Relaxed structures: C2221 BaNb2O6(001) on P2/c ScNbO4(11-1)

1 cell of BaNb2O6(001) on 1 of ScNbO4(11-1), with [110] along [101]; the film is strained by +2.9% and −5.0% in the plane and +0.9% along its normal. The learned potential PET-MAD placed the film on the substrate, for up to three pairs of terminations. DFT then relaxed up to 6 Å on each side of the interface, with the rest of the substrate held and the rest of the film rigid, and the same atoms of each slab alone.

The interface (8 Ba, 30 Nb, 104 O and 14 Sc atoms), relaxed in r2SCAN+rVV10:
156
Lattice="6.9374 0 0 3.275 6.683 0 0 0 53.76" pbc="T T F"
O 3.676 4.515 6.558
O 6.362 4.607 6.665
O 8.738 6.64 6.785
O 1.509 0.432 7.326
O 3.751 2.01 7.436
Sc 6.82 6.512 7.419
Nb 5.195 3.457 7.535
Nb 3.242 5.956 7.639
Sc 1.8 2.49 7.899
O 6.637 2.402 8.28
O 8.824 4.45 8.562
O 4.72 4.608 8.896
O 7.008 6.408 9.433
O 9.801 6.533 9.586
O 1.929 1.854 9.829
Sc 6.802 1.718 10.342
Nb 8.487 5.074 10.369
O 4.78 2.274 10.492
O 7.029 3.9 10.683
Nb 3.378 1.084 10.818
Sc 5.022 4.442 10.888
O 2.957 4.296 11.342
O 5.191 6.354 11.573
O 8.01 6.451 11.752
O 7.026 1.6 12.439
O 2.904 1.714 12.621
O 5.165 3.748 12.865
Nb 1.497 0.266 13.396
Sc 3.134 3.612 13.393
O 8.041 4.146 13.505
O 3.334 5.773 13.685
Nb 6.603 2.97 13.793
Sc 8.24 6.307 13.796
O 6.209 6.171 14.324
O 5.195 1.523 14.568
O 1.073 1.636 14.751
O 3.364 3.468 15.438
O 6.179 3.582 15.62
O 8.44 5.616 15.864
Nb 4.772 2.134 16.395
Sc 6.409 5.48 16.393
O 4.378 6.014 16.504
O 3.334 0.958 16.684
Sc 1.303 1.492 16.795
Nb 2.94 4.838 16.792
O 6.209 1.356 17.323
O 8.47 3.391 17.567
O 4.348 3.504 17.75
O 6.639 5.336 18.437
O 9.454 5.45 18.619
O 1.502 0.801 18.863
Sc 6.409 0.665 19.392
Nb 8.047 4.002 19.394
O 4.378 1.199 19.503
O 6.609 2.826 19.683
Nb 2.94 0.024 19.791
Sc 4.578 3.36 19.794
O 2.547 3.224 20.323
O 4.808 5.259 20.567
O 7.623 5.372 20.749
O 6.659 0.534 21.429
O 2.53 0.615 21.626
O 4.796 2.668 21.853
Sc 2.768 2.529 22.311
Nb 4.374 5.848 22.428
O 7.68 3.072 22.485
O 2.907 4.698 22.694
Nb 6.253 1.901 22.782
Sc 7.796 5.181 22.782
O 5.801 5.049 23.335
O 4.798 0.411 23.514
O 0.686 0.564 23.75
O 3.063 2.39 24.31
O 5.855 2.432 24.625
O 7.936 4.655 24.899
Nb 4.306 0.964 25.264
O 4.021 4.984 25.412
Nb 2.429 3.703 25.639
Sc 5.875 4.313 25.559
O 6.147 6.577 25.801
Sc 0.835 0.449 25.854
O 1.313 2.401 26.32
O 5.666 0.17 26.38
O 4.092 2.462 26.53
O 2.812 4.443 27.555
O 5.763 4.006 27.857
O 0.68 0.36 27.995
Nb 3.947 3.078 28.372
Nb 9.117 6.4 28.409
O 4.808 1.208 28.737
O 2.442 2.317 29.21
O 8.122 5.003 29.311
Nb 6.429 4.257 29.721
O 5.85 6.223 29.675
Nb 1.373 0.869 29.872
O 4.491 3.739 30.096
O 6.988 2.549 30.179
O 9.927 6.53 30.234
O 1.98 1.162 31.737
Ba 4.822 1.233 31.721
O 6.663 4.82 31.687
Ba 2.37 4.165 31.791
O 6.907 2.497 33.052
O 4.458 3.502 33.196
O 9.846 6.412 33.179
Nb 1.081 1.081 33.475
Nb 6.2 4.465 33.518
O 5.515 6.108 33.99
O 7.931 4.841 34.231
O 2.293 2.287 34.353
O 4.627 1.023 34.646
Nb 9.052 6.29 35.042
Nb 4.009 2.954 35.068
O 7.286 0.737 35.44
O 5.788 3.648 35.402
O 3.25 4.612 35.538
O 3.57 2.219 36.893
Ba 7.89 3.045 36.88
Ba 5.461 6.02 36.887
O 8.284 6.056 36.905
O 3.333 4.67 38.243
O 0.392 0.752 38.371
O 5.783 3.657 38.389
Nb 4.038 2.703 38.709
Nb 9.155 6.083 38.671
O 4.722 1.056 39.182
O 2.311 2.321 39.434
O 7.948 4.874 39.551
O 5.617 6.14 39.833
Nb 1.192 0.868 40.231
Nb 6.234 4.203 40.264
O 4.452 3.516 40.594
O 9.89 6.424 40.631
O 6.987 2.548 40.734
O 1.952 1.102 42.098
Ba 4.777 1.139 42.076
Ba 2.352 4.117 42.074
O 6.664 4.944 42.086
O 6.916 2.513 43.442
O 9.879 6.421 43.539
O 4.459 3.518 43.582
Nb 1.054 1.023 43.837
Nb 6.137 4.383 43.858
O 5.544 6.122 44.343
O 7.925 4.808 44.602
O 2.313 2.277 44.723
O 4.691 1 44.985
Nb 4.068 2.669 45.579
Nb 9.126 6.09 45.57
O 5.76 3.659 45.833
O 7.28 0.755 45.862
O 3.31 4.615 46.003
Ba 8.013 3.202 46.878
Ba 5.667 6.239 46.864
O 8.165 5.875 47.142
O 3.418 2.109 47.214

The slab of P2/c ScNbO4(11-1) alone (14 Nb, 56 O and 14 Sc atoms), relaxed in r2SCAN+rVV10:
84
Lattice="6.9374 0 0 3.275 6.683 0 0 0 33.6" pbc="T T F"
O 3.676 4.515 6.764
O 6.362 4.607 6.87
O 8.738 6.64 6.991
O 1.509 0.432 7.532
O 3.751 2.01 7.642
Sc 6.82 6.512 7.625
Nb 5.195 3.457 7.741
Nb 3.242 5.956 7.845
Sc 1.8 2.49 8.105
O 6.637 2.402 8.486
O 8.824 4.45 8.767
O 4.72 4.608 9.102
O 7.008 6.408 9.639
O 9.801 6.533 9.792
O 1.929 1.854 10.035
Sc 6.802 1.718 10.548
Nb 8.487 5.074 10.575
O 4.78 2.274 10.697
O 7.029 3.9 10.889
Nb 3.378 1.084 11.023
Sc 5.022 4.442 11.094
O 2.957 4.296 11.548
O 5.191 6.354 11.779
O 8.01 6.451 11.957
O 7.026 1.6 12.645
O 2.904 1.714 12.827
O 5.165 3.748 13.071
Nb 1.497 0.266 13.602
Sc 3.134 3.612 13.599
O 8.041 4.146 13.71
O 3.334 5.773 13.891
Nb 6.603 2.97 13.999
Sc 8.24 6.307 14.002
O 6.209 6.171 14.53
O 5.195 1.523 14.774
O 1.073 1.636 14.956
O 3.364 3.468 15.644
O 6.179 3.582 15.826
O 8.44 5.616 16.07
Nb 4.772 2.134 16.601
Sc 6.409 5.48 16.598
O 4.378 6.014 16.709
O 3.334 0.958 16.89
Sc 1.303 1.492 17.001
Nb 2.94 4.838 16.998
O 6.209 1.356 17.529
O 8.47 3.391 17.773
O 4.348 3.504 17.956
O 6.639 5.336 18.643
O 9.454 5.45 18.825
O 1.502 0.801 19.069
Sc 6.409 0.665 19.598
Nb 8.047 4.002 19.6
O 4.378 1.199 19.709
O 6.609 2.826 19.889
Nb 2.94 0.024 19.997
Sc 4.578 3.36 20
O 2.547 3.224 20.528
O 4.808 5.259 20.772
O 7.623 5.372 20.955
O 6.649 0.521 21.644
O 2.52 0.624 21.821
O 4.76 2.672 22.056
Sc 2.699 2.535 22.508
Nb 4.34 5.894 22.581
O 7.625 3.06 22.713
O 2.933 4.701 22.901
Nb 6.164 1.891 23.033
Sc 7.846 5.246 23.052
O 5.788 5.107 23.561
O 4.849 0.431 23.805
O 0.703 0.556 23.976
O 2.991 2.366 24.502
O 5.817 2.522 24.839
O 8.021 4.561 25.11
Sc 5.925 4.487 25.502
Nb 4.467 1.021 25.747
Nb 2.518 3.506 25.877
Sc 0.894 0.444 25.994
O 3.974 4.947 25.964
O 6.206 6.539 26.055
O 5.901 0.321 26.6
O 1.334 2.364 26.731
O 4.01 2.438 26.851

The strained slab of C2221 BaNb2O6(001) alone (8 Ba, 16 Nb and 48 O atoms), relaxed in r2SCAN+rVV10:
72
Lattice="6.9374 0 0 3.275 6.683 0 0 0 33.6" pbc="T T F"
O 3.073 4.551 7.005
O 0.476 0.581 7.364
O 4.653 1.027 7.383
O 5.757 3.629 7.36
Nb 3.969 3.067 7.693
Nb 9.139 6.33 7.743
O 2.422 2.144 8.437
O 7.989 4.906 8.596
Nb 6.369 4.204 9.12
O 5.472 6.006 9.062
Nb 1.254 0.905 9.191
O 4.358 3.496 9.472
O 9.666 6.554 9.554
O 6.945 2.491 9.682
O 1.936 1.133 11.09
O 6.654 4.834 11.073
Ba 4.74 1.201 11.213
Ba 2.335 4.159 11.159
O 6.899 2.501 12.429
O 4.451 3.506 12.573
O 9.839 6.416 12.556
Nb 1.073 1.085 12.853
Nb 6.193 4.469 12.895
O 5.508 6.112 13.368
O 7.924 4.845 13.609
O 2.286 2.291 13.73
O 4.62 1.027 14.023
Nb 4.001 2.958 14.445
Nb 9.045 6.294 14.42
O 7.279 0.741 14.818
O 5.78 3.652 14.78
O 3.242 4.616 14.915
O 3.562 2.223 16.271
Ba 7.883 3.049 16.258
Ba 5.454 6.024 16.265
O 8.277 6.06 16.283
O 3.326 4.674 17.621
O 0.385 0.756 17.748
O 5.776 3.661 17.766
Nb 9.148 6.087 18.049
Nb 4.031 2.707 18.087
O 4.715 1.06 18.559
O 2.304 2.325 18.811
O 7.941 4.878 18.928
O 5.609 6.144 19.211
Nb 1.185 0.872 19.608
Nb 6.227 4.207 19.641
O 4.445 3.521 19.972
O 9.883 6.428 20.008
O 6.98 2.552 20.112
O 1.945 1.106 21.476
Ba 4.769 1.143 21.454
Ba 2.345 4.121 21.451
O 6.657 4.948 21.463
O 6.908 2.517 22.82
O 9.872 6.425 22.916
O 4.452 3.521 22.96
Nb 1.047 1.027 23.214
Nb 6.13 4.387 23.236
O 5.536 6.126 23.721
O 7.918 4.812 23.979
O 2.305 2.281 24.101
O 4.683 1.004 24.363
Nb 9.119 6.094 24.948
Nb 4.061 2.673 24.957
O 7.273 0.759 25.239
O 5.752 3.663 25.211
O 3.302 4.619 25.381
Ba 5.66 6.243 26.242
Ba 8.006 3.206 26.255
O 8.158 5.879 26.52
O 3.411 2.113 26.591

The interface (8 Ba, 30 Nb, 104 O and 14 Sc atoms), relaxed in r2SCAN+rVV10:
156
Lattice="6.9374 0 0 3.275 6.683 0 0 0 56" pbc="T T F"
O 3.676 4.515 6.884
O 6.362 4.607 6.991
O 8.738 6.64 7.111
O 1.509 0.432 7.652
Sc 6.82 6.512 7.745
O 3.751 2.01 7.762
Nb 5.195 3.457 7.861
Nb 3.242 5.956 7.966
Sc 1.8 2.49 8.225
O 6.637 2.402 8.606
O 8.824 4.45 8.888
O 4.72 4.608 9.223
O 7.008 6.408 9.759
O 9.801 6.533 9.912
O 1.929 1.854 10.155
Sc 6.802 1.718 10.668
Nb 8.487 5.074 10.695
O 4.78 2.274 10.818
O 7.029 3.9 11.009
Nb 3.378 1.084 11.144
Sc 5.022 4.442 11.214
O 2.957 4.296 11.668
O 5.191 6.354 11.9
O 8.01 6.451 12.078
O 7.026 1.6 12.765
O 2.904 1.714 12.947
O 5.165 3.748 13.191
Nb 1.497 0.266 13.723
Sc 3.134 3.612 13.72
O 8.041 4.146 13.831
O 3.334 5.773 14.011
Nb 6.603 2.97 14.12
Sc 8.24 6.307 14.122
O 6.209 6.171 14.651
O 5.195 1.523 14.895
O 1.073 1.636 15.077
O 3.364 3.468 15.764
O 6.179 3.582 15.946
O 8.44 5.616 16.19
Nb 4.772 2.134 16.722
Sc 6.409 5.48 16.719
O 4.378 6.014 16.83
O 3.334 0.958 17.01
Sc 1.303 1.492 17.121
Nb 2.94 4.838 17.119
O 6.209 1.356 17.65
O 8.47 3.391 17.894
O 4.348 3.504 18.076
O 6.639 5.336 18.763
O 9.454 5.45 18.946
O 1.502 0.801 19.189
Sc 6.409 0.665 19.718
Nb 8.047 4.002 19.721
O 4.378 1.199 19.829
O 6.609 2.826 20.009
Nb 2.94 0.024 20.118
Sc 4.578 3.36 20.12
O 2.547 3.224 20.649
O 4.808 5.259 20.893
O 7.623 5.372 21.075
O 6.661 0.544 21.754
O 2.52 0.625 21.944
O 4.76 2.69 22.173
Sc 2.714 2.542 22.619
Nb 4.362 5.854 22.714
O 7.64 3.072 22.817
O 2.909 4.708 23.02
Nb 6.185 1.908 23.122
Sc 7.796 5.196 23.167
O 5.763 5.095 23.713
O 4.819 0.427 23.848
O 0.673 0.553 24.079
O 2.953 2.385 24.639
O 5.813 2.515 24.936
O 8.028 4.513 25.26
Nb 4.412 0.99 25.702
Sc 5.973 4.433 25.912
Sc 0.876 0.358 26.046
O 6.172 6.557 26.032
Nb 2.481 3.484 26.058
O 3.92 4.914 26.128
O 5.836 0.324 26.654
O 1.333 2.244 26.927
O 4.042 2.393 26.926
O 6.528 4.517 27.938
Ba 5.763 1.915 28.786
O 2.971 0.285 29.345
Nb 7.006 5.242 29.593
O 8.765 5.938 29.661
O 3.572 2.966 29.824
O 7.806 3.213 29.974
Nb 2.036 1.798 30.287
O 0.694 0.515 30.757
O 5.593 4.47 30.767
O 5.296 1.671 31.378
Nb 4.303 3.396 31.571
Nb 9.17 6.535 31.607
O 7.487 5.776 31.866
O 2.625 2.054 32.045
O 3.123 4.809 32.074
O 6.469 0.461 33.433
O 5.039 3.426 33.473
Ba 7.812 3.483 33.528
Ba 5.426 6.425 33.505
O 3.039 4.777 34.804
O 2.703 2.01 34.931
O 7.528 5.782 34.948
Nb 4.15 3.361 35.227
Nb 5.995 0.062 35.27
O 5.31 1.706 35.742
O 0.788 0.439 35.983
O 5.363 4.568 36.105
O 7.697 3.304 36.398
Nb 1.909 1.888 36.794
Nb 7.079 5.235 36.82
O 3.419 3.017 37.192
O 8.857 5.929 37.154
O 3.045 0.209 37.29
Ba 5.256 1.617 38.639
O 6.639 4.5 38.645
Ba 4.023 5.326 38.632
O 1.141 1.654 38.657
O 3.128 0.268 39.995
O 3.462 3.033 40.123
O 8.853 5.938 40.14
Nb 2.012 1.681 40.423
Nb 7.108 4.984 40.461
O 7.792 3.337 40.934
O 5.38 4.602 41.186
O 0.806 0.472 41.303
O 5.412 1.738 41.585
Nb 4.262 3.148 41.983
Nb 9.304 6.484 42.016
O 7.522 5.797 42.346
O 2.748 2.022 42.383
O 3.12 4.829 42.486
O 6.496 0.519 43.816
O 4.981 3.403 43.828
Ba 7.832 3.385 43.768
Ba 5.39 6.364 43.765
O 3.079 4.825 45.236
O 2.641 2.079 45.32
O 7.5 5.869 45.258
Nb 4.059 3.255 45.62
Nb 6.129 0.115 45.718
O 5.38 1.766 45.969
O 0.89 0.494 46.424
O 5.38 4.506 46.535
Nb 7.087 5.254 46.979
O 7.719 3.427 47.272
O 8.888 5.965 47.448
Nb 1.885 1.879 47.557
O 3.461 2.956 47.643
O 6.296 6.556 48.016
Ba 4.024 5.433 48.664
O 1.224 1.419 49.13

The strained slab of C2221 BaNb2O6(001) alone (8 Ba, 16 Nb and 48 O atoms), relaxed in r2SCAN+rVV10:
72
Lattice="6.9374 0 0 3.275 6.683 0 0 0 34.56" pbc="T T F"
O 6.566 4.52 6.735
Ba 5.6 1.995 7.353
O 3.001 0.352 7.945
Nb 7.006 5.263 8.273
O 8.799 6.02 8.324
O 3.586 2.979 8.495
O 7.782 3.028 8.547
Nb 2.069 1.736 9.015
O 5.639 4.481 9.466
O 0.864 0.421 9.641
O 5.404 1.708 9.929
Nb 4.308 3.424 10.265
Nb 9.18 6.583 10.257
O 7.529 5.808 10.603
O 3.137 4.811 10.725
O 2.716 2.087 10.757
O 6.435 0.479 12.115
O 5.044 3.407 12.146
Ba 7.828 3.503 12.217
Ba 5.417 6.442 12.191
O 3.038 4.782 13.486
O 2.702 2.014 13.613
O 7.527 5.787 13.63
Nb 4.149 3.366 13.91
Nb 5.994 0.067 13.952
O 5.309 1.71 14.425
O 0.787 0.444 14.666
O 5.362 4.572 14.787
O 7.696 3.308 15.08
Nb 1.908 1.892 15.477
Nb 7.077 5.24 15.502
O 8.856 5.933 15.836
O 3.417 3.022 15.875
O 3.043 0.214 15.972
Ba 5.255 1.622 17.322
O 1.14 1.658 17.339
O 6.638 4.504 17.328
Ba 4.022 5.33 17.314
O 3.127 0.272 18.678
O 3.461 3.037 18.805
O 8.852 5.942 18.823
Nb 2.011 1.686 19.106
Nb 7.107 4.988 19.144
O 7.791 3.342 19.616
O 5.379 4.606 19.868
O 0.804 0.476 19.985
O 5.41 1.742 20.268
Nb 4.261 3.153 20.665
Nb 9.303 6.488 20.698
O 7.521 5.802 21.029
O 2.747 2.026 21.065
O 3.119 4.833 21.169
Ba 5.389 6.369 22.447
O 6.495 0.523 22.498
O 4.98 3.408 22.511
Ba 7.831 3.389 22.451
O 3.078 4.83 23.918
O 7.499 5.873 23.941
O 2.639 2.083 24.003
Nb 4.058 3.259 24.302
Nb 6.128 0.119 24.4
O 5.379 1.771 24.652
O 0.889 0.498 25.106
O 5.379 4.511 25.217
Nb 7.085 5.259 25.661
O 7.718 3.432 25.955
O 8.887 5.97 26.13
Nb 1.884 1.884 26.239
O 3.46 2.961 26.325
O 6.295 6.56 26.698
Ba 4.022 5.438 27.346
O 1.222 1.423 27.812

The interface (8 Ba, 30 Nb, 104 O and 14 Sc atoms), relaxed in r2SCAN+rVV10:
156
Lattice="6.9374 0 0 3.275 6.683 0 0 0 56" pbc="T T F"
O 3.676 4.515 6.82
O 6.362 4.607 6.927
O 8.738 6.64 7.047
O 1.509 0.432 7.588
O 3.751 2.01 7.698
Sc 6.82 6.512 7.681
Nb 5.195 3.457 7.797
Nb 3.242 5.956 7.901
Sc 1.8 2.49 8.161
O 6.637 2.402 8.542
O 8.824 4.45 8.823
O 4.72 4.608 9.158
O 7.008 6.408 9.695
O 9.801 6.533 9.848
O 1.929 1.854 10.091
Sc 6.802 1.718 10.604
Nb 8.487 5.074 10.631
O 4.78 2.274 10.754
O 7.029 3.9 10.945
Nb 3.378 1.084 11.079
Sc 5.022 4.442 11.15
O 2.957 4.296 11.604
O 5.191 6.354 11.835
O 8.01 6.451 12.013
O 7.026 1.6 12.701
O 2.904 1.714 12.883
O 5.165 3.748 13.127
Nb 1.497 0.266 13.658
Sc 3.134 3.612 13.655
O 8.041 4.146 13.766
O 3.334 5.773 13.947
Nb 6.603 2.97 14.055
Sc 8.24 6.307 14.058
O 6.209 6.171 14.586
O 5.195 1.523 14.83
O 1.073 1.636 15.012
O 3.364 3.468 15.7
O 6.179 3.582 15.882
O 8.44 5.616 16.126
Nb 4.772 2.134 16.657
Sc 6.409 5.48 16.654
O 4.378 6.014 16.765
O 3.334 0.958 16.946
Sc 1.303 1.492 17.057
Nb 2.94 4.838 17.054
O 6.209 1.356 17.585
O 8.47 3.391 17.829
O 4.348 3.504 18.012
O 6.639 5.336 18.699
O 9.454 5.45 18.881
O 1.502 0.801 19.125
Sc 6.409 0.665 19.654
Nb 8.047 4.002 19.656
O 4.378 1.199 19.765
O 6.609 2.826 19.945
Nb 2.94 0.024 20.053
Sc 4.578 3.36 20.056
O 2.547 3.224 20.584
O 4.808 5.259 20.828
O 7.623 5.372 21.011
O 6.628 0.511 21.701
O 2.496 0.654 21.866
O 4.772 2.672 22.126
Nb 4.33 5.917 22.595
Sc 2.739 2.527 22.688
O 7.639 3.045 22.802
O 2.959 4.69 22.949
Nb 6.167 1.892 23.109
Sc 7.901 5.25 23.064
O 5.83 5.128 23.512
O 4.801 0.433 23.841
O 0.682 0.534 24.032
O 3.021 2.433 24.698
O 5.776 2.517 24.902
O 8.031 4.53 25.174
Sc 5.935 4.5 25.371
Nb 4.367 1.021 25.781
Sc 0.81 0.323 26.033
O 4.073 4.861 26.107
O 6.169 6.492 26.104
Nb 2.348 3.507 26.192
O 5.815 0.28 26.58
O 1.173 2.202 26.736
O 3.931 2.308 27.085
O 2.216 4.304 28.084
Ba 4.907 4.169 28.673
O 7.296 5.733 29.443
O 6.938 2.986 29.733
Nb 8.485 4.05 29.815
O 4.821 6.676 29.799
O 2.755 2.554 30.032
Nb 3.424 0.658 30.214
O 5.043 1.446 30.758
O 2.638 5.348 30.899
O 5.086 4.263 31.326
Nb 4.218 6.111 31.54
Nb 6.229 2.793 31.68
O 2.942 0.161 31.956
O 7.796 3.801 31.977
O 7.293 1.113 32.137
O 5.398 2.541 33.481
O 3.958 5.439 33.47
Ba 2.595 2.482 33.553
Ba 8.251 6.14 33.552
O 7.374 1.145 34.831
O 2.885 0.14 34.975
O 7.71 3.912 34.957
Nb 6.263 2.56 35.254
Nb 4.418 5.86 35.296
O 5.103 4.216 35.769
O 2.687 5.483 36.01
O 5.05 1.354 36.132
O 2.716 2.618 36.425
Nb 3.334 0.687 36.846
Nb 8.504 4.034 36.821
O 6.995 2.904 37.219
O 4.831 6.676 37.181
O 7.368 5.712 37.317
Ba 6.39 0.596 38.659
O 3.774 1.422 38.672
O 2.334 4.268 38.684
Ba 5.157 4.304 38.666
O 7.285 5.654 40.022
O 6.951 2.889 40.15
O 4.835 6.667 40.167
Nb 8.401 4.241 40.45
Nb 3.305 0.938 40.488
O 2.621 2.585 40.96
O 5.033 1.32 41.212
O 9.607 5.45 41.329
O 5.002 4.184 41.612
Nb 6.151 2.774 42.009
Nb 4.384 6.121 42.043
O 2.891 0.125 42.373
O 7.665 3.9 42.41
O 7.293 1.093 42.513
Ba 2.558 2.478 43.807
O 5.373 2.482 43.839
Ba 8.302 6.271 43.831
O 3.99 5.44 43.862
O 7.355 1.153 45.241
O 7.699 3.975 45.246
O 2.917 0.162 45.422
Nb 6.147 2.51 45.706
Nb 4.563 5.925 45.676
O 5.107 4.194 45.986
O 2.76 5.505 46.435
O 4.948 1.324 46.528
Nb 8.312 4.234 46.996
O 2.651 2.784 47.281
O 6.953 2.859 47.49
O 1.624 0.002 47.637
Nb 3.254 0.97 47.561
O 7.595 5.623 47.982
Ba 6.362 0.574 48.693
O 3.88 1.239 49.198

The strained slab of C2221 BaNb2O6(001) alone (8 Ba, 16 Nb and 48 O atoms), relaxed in r2SCAN+rVV10:
72
Lattice="6.9374 0 0 3.275 6.683 0 0 0 34.56" pbc="T T F"
O 2.421 4.326 6.778
Ba 5.043 4.385 7.183
O 7.296 5.771 7.938
O 6.943 3.032 8.254
Nb 8.573 4.058 8.351
O 4.825 6.64 8.397
O 2.752 2.463 8.653
Nb 3.446 0.625 8.876
O 5.074 1.379 9.377
O 9.532 5.36 9.526
O 5.047 4.23 9.804
Nb 4.199 6.101 10.141
Nb 6.242 2.82 10.216
O 2.939 0.083 10.591
O 7.775 3.792 10.602
O 7.317 1.112 10.696
O 5.43 2.563 12.041
O 3.972 5.405 12.042
Ba 2.6 2.473 12.127
Ba 8.266 6.134 12.154
O 7.386 1.136 13.404
O 2.897 0.131 13.548
O 7.721 3.903 13.531
Nb 6.274 2.551 13.827
Nb 4.43 5.851 13.87
O 5.114 4.207 14.342
O 2.699 5.474 14.584
O 5.062 1.345 14.705
O 2.728 2.609 14.998
Nb 3.346 0.678 15.42
Nb 8.515 4.025 15.394
O 7.006 2.896 15.792
O 4.842 6.667 15.754
O 7.38 5.704 15.89
Ba 6.402 0.587 17.232
O 3.785 1.413 17.245
Ba 5.168 4.295 17.239
O 2.346 4.259 17.257
O 7.296 5.645 18.595
O 6.962 2.88 18.723
O 4.847 6.658 18.741
Nb 8.412 4.232 19.023
Nb 3.317 0.929 19.061
O 2.633 2.576 19.534
O 5.044 1.311 19.786
O 2.682 5.441 19.903
O 5.013 4.175 20.185
Nb 6.163 2.765 20.583
Nb 4.395 6.112 20.616
O 2.903 0.116 20.946
O 7.677 3.891 20.983
O 7.305 1.084 21.086
Ba 2.57 2.47 22.381
O 5.384 2.474 22.412
O 4.002 5.431 22.435
Ba 8.314 6.262 22.404
O 7.367 1.145 23.814
O 7.711 3.966 23.819
O 2.929 0.153 23.996
Nb 4.574 5.916 24.25
Nb 6.159 2.501 24.279
O 5.118 4.186 24.56
O 2.771 5.496 25.008
O 4.96 1.315 25.101
Nb 8.324 4.225 25.57
O 2.663 2.775 25.854
Nb 3.265 0.961 26.135
O 6.964 2.85 26.063
O 4.91 6.676 26.21
O 7.607 5.614 26.555
Ba 6.373 0.565 27.267
O 3.891 1.23 27.771
